Relaxed point defects in Cu3Sn (P63/mmc)

Each is one defect in a periodic cell, named by the atoms that it adds and removes. Nearby atoms may have rearranged, and its site needn't be the most stable one. Unless it was free, the lattice is the bulk crystal's, which may come from another functional.

Na in place of one Cu atom (Cu35NaSn12), relaxed in r2SCAN:
48
Lattice="8.2677 4.7733 0 -8.2677 4.7733 0 2.7559 4.7733 8.5399" pbc="T T T"
Sn -0.094 3.232 1.066
Cu -2.777 3.288 1.072
Na 2.756 3.356 1.067
Cu -6.944 5.502 1.071
Cu -4.08 5.502 1.064
Cu -1.525 5.535 1.068
Cu 7.037 5.535 1.067
Cu 1.339 5.609 1.073
Cu 4.173 5.609 1.062
Sn 2.756 7.92 1.067
Sn -2.662 8.005 1.069
Cu 0.021 8.061 1.063
Cu -1.519 4.069 3.223
Cu 2.767 6.11 3.159
Cu -2.805 6.302 3.185
Cu 8.309 6.298 3.179
Sn -0.028 6.377 3.211
Sn 5.535 6.378 3.222
Cu -1.253 8.838 3.22
Cu 1.284 8.793 3.196
Cu 4.216 8.791 3.205
Cu 1.359 4.014 3.257
Cu 4.18 3.998 3.27
Sn -5.512 6.314 3.267
Cu -1.47 5.518 5.33
Cu 1.47 5.518 5.345
Cu 4.044 5.505 5.332
Sn 2.731 7.919 5.28
Sn 8.268 7.935 5.337
Cu 0 8.038 5.337
Cu -5.501 8.074 5.309
Cu -1.27 10.269 5.323
Cu 4.223 10.278 5.343
Sn -2.731 7.919 5.395
Cu 5.501 8.074 5.366
Cu 1.27 10.269 5.352
Sn 5.512 6.314 7.408
Cu 4.088 8.772 7.405
Cu 6.909 8.788 7.418
Cu 2.805 6.302 7.489
Sn 0.028 6.377 7.464
Cu -4.216 8.791 7.469
Cu -1.284 8.793 7.479
Cu 1.253 8.838 7.455
Cu 9.787 8.842 7.452
Cu 5.501 10.884 7.516
Cu -0.042 11.072 7.496
Sn 2.733 11.152 7.453
